Relaxed structures from a DFT study of H at the Σ13 (431)[-111] symmetric tilt grain boundary in bcc Mo

They can include metastable forms and reference structures, such as a clean host or a free molecule. Learned potentials proposed many of the starting structures, and made any amorphous part.

A slab (HMo160), relaxed in r2SCAN with the first 24 atoms held:
161
Lattice="10.9146 0 0 -4.5478 9.2756 0 0 0 36.94" pbc="T T F"
Mo -0.585 2.224 16.757
Mo 2.144 2.224 16.757
Mo 4.873 2.224 16.757
Mo 7.601 2.224 16.757
Mo -4.319 8.871 17.565
Mo -1.59 8.871 17.565
Mo 1.139 8.871 17.565
Mo 3.868 8.871 17.565
Mo -0.819 6.332 17.856
Mo 1.911 6.332 17.856
Mo 4.639 6.332 17.856
Mo 7.368 6.332 17.856
Mo 1.452 1.682 19.084
Mo 4.18 1.682 19.084
Mo 6.909 1.682 19.084
Mo 9.638 1.682 19.084
Mo -2.052 4.222 19.363
Mo 0.677 4.222 19.363
Mo 3.405 4.222 19.363
Mo 6.134 4.222 19.363
Mo -2.862 6.845 20.187
Mo -0.134 6.845 20.187
Mo 2.595 6.845 20.187
Mo 5.324 6.845 20.187
Mo -3.422 7.448 6.494
Mo -0.693 7.448 6.494
Mo 2.035 7.448 6.494
Mo 4.764 7.448 6.494
Mo 0.18 5.029 7.017
Mo 2.908 5.029 7.017
Mo 5.637 5.029 7.017
Mo 8.365 5.029 7.017
Mo 1.141 2.527 7.618
Mo 3.87 2.527 7.618
Mo 6.598 2.527 7.618
Mo 9.327 2.527 7.618
Mo 2.033 0.052 8.109
Mo 4.762 0.052 8.109
Mo 7.491 0.052 8.109
Mo 10.219 0.052 8.109
Mo -1.567 6.813 8.769
Mo 1.161 6.813 8.769
Mo 3.89 6.813 8.769
Mo 6.619 6.813 8.769
Mo -0.68 4.311 9.372
Mo 2.049 4.311 9.372
Mo 4.777 4.311 9.372
Mo 7.506 4.311 9.372
Mo 0.263 1.812 9.998
Mo 2.992 1.812 9.998
Mo 5.721 1.812 9.998
Mo 8.449 1.812 9.998
Mo -3.395 8.609 10.602
Mo -0.666 8.609 10.602
Mo 2.062 8.609 10.602
Mo 4.791 8.609 10.602
Mo -2.492 6.097 11.256
Mo 0.236 6.097 11.256
Mo 2.965 6.097 11.256
Mo 5.694 6.097 11.256
Mo -1.598 3.587 11.849
Mo 1.131 3.587 11.849
Mo 3.86 3.587 11.849
Mo 6.588 3.587 11.849
Mo 2.063 1.083 12.498
Mo 4.792 1.083 12.498
Mo 7.52 1.083 12.498
Mo 10.249 1.083 12.498
Mo -1.614 7.886 13.09
Mo 1.115 7.886 13.09
Mo 3.844 7.886 13.09
Mo 6.572 7.886 13.09
Mo -0.674 5.379 13.701
Mo 2.054 5.379 13.701
Mo 4.783 5.379 13.7
Mo 7.511 5.38 13.701
Mo 0.237 2.874 14.312
Mo 2.965 2.874 14.312
Mo 5.694 2.874 14.312
Mo 8.423 2.874 14.312
Mo 1.164 0.369 15.008
Mo 3.892 0.369 15.008
Mo 6.621 0.369 15.008
Mo 9.35 0.369 15.008
Mo -2.529 7.183 15.521
Mo 0.199 7.182 15.521
Mo 2.928 7.182 15.521
Mo 5.657 7.182 15.521
Mo -1.609 4.631 16.149
Mo 1.12 4.632 16.149
Mo 3.849 4.631 16.148
Mo 6.577 4.632 16.149
Mo -3.889 9.255 20.793
Mo -1.161 9.256 20.793
Mo 1.567 9.255 20.793
Mo 4.296 9.255 20.793
Mo -0.262 2.532 21.416
Mo 2.466 2.532 21.416
Mo 5.195 2.532 21.416
Mo 7.924 2.532 21.415
Mo -1.115 4.992 21.931
Mo 1.613 4.992 21.931
Mo 4.342 4.991 21.93
Mo 7.071 4.991 21.93
Mo -2.043 7.497 22.631
Mo 0.685 7.497 22.63
Mo 3.413 7.497 22.63
Mo 6.142 7.497 22.629
Mo 1.592 0.728 23.24
Mo 4.321 0.728 23.239
Mo 7.048 0.727 23.238
Mo 9.777 0.728 23.237
Mo 0.653 3.235 23.849
Mo 3.383 3.233 23.849
Mo 6.111 3.233 23.848
Mo 8.839 3.234 23.848
Mo -0.217 5.707 24.443
Mo 2.511 5.707 24.44
Mo 5.241 5.706 24.439
Mo 7.969 5.707 24.441
Mo -3.877 8.211 25.09
Mo -1.15 8.21 25.093
Mo 1.577 8.211 25.094
Mo 4.308 8.211 25.089
Mo -0.225 1.447 25.682
Mo 2.504 1.446 25.685
Mo 5.233 1.444 25.684
Mo 7.961 1.446 25.682
Mo -1.129 3.962 26.338
Mo 1.601 3.957 26.333
Mo 4.331 3.956 26.335
Mo 7.058 3.957 26.339
Mo -2.024 6.438 26.941
Mo 0.714 6.435 26.947
Mo 3.441 6.433 26.934
Mo 6.169 6.437 26.94
Mo -2.963 8.938 27.568
Mo -0.235 8.935 27.576
Mo 2.496 8.931 27.573
Mo 5.226 8.933 27.562
Mo 0.7 2.163 28.168
Mo 3.43 2.166 28.171
Mo 6.156 2.166 28.169
Mo 8.884 2.16 28.168
Mo -0.248 4.67 28.823
Mo 2.483 4.667 28.822
Mo 5.213 4.683 28.828
Mo 7.938 4.681 28.829
Mo 1.622 7.132 29.332
Mo 4.313 7.149 29.322
Mo -1.154 7.15 29.348
Mo 7.053 7.16 29.328
Mo 2.41 0.411 29.93
Mo 5.154 0.379 29.945
Mo 7.916 0.366 29.915
Mo 10.627 0.375 29.929
Mo -1.161 2.795 30.438
Mo 7.015 2.791 30.438
Mo 1.565 2.808 30.453
Mo 4.307 2.8 30.451
H 0.302 7.791 30.603
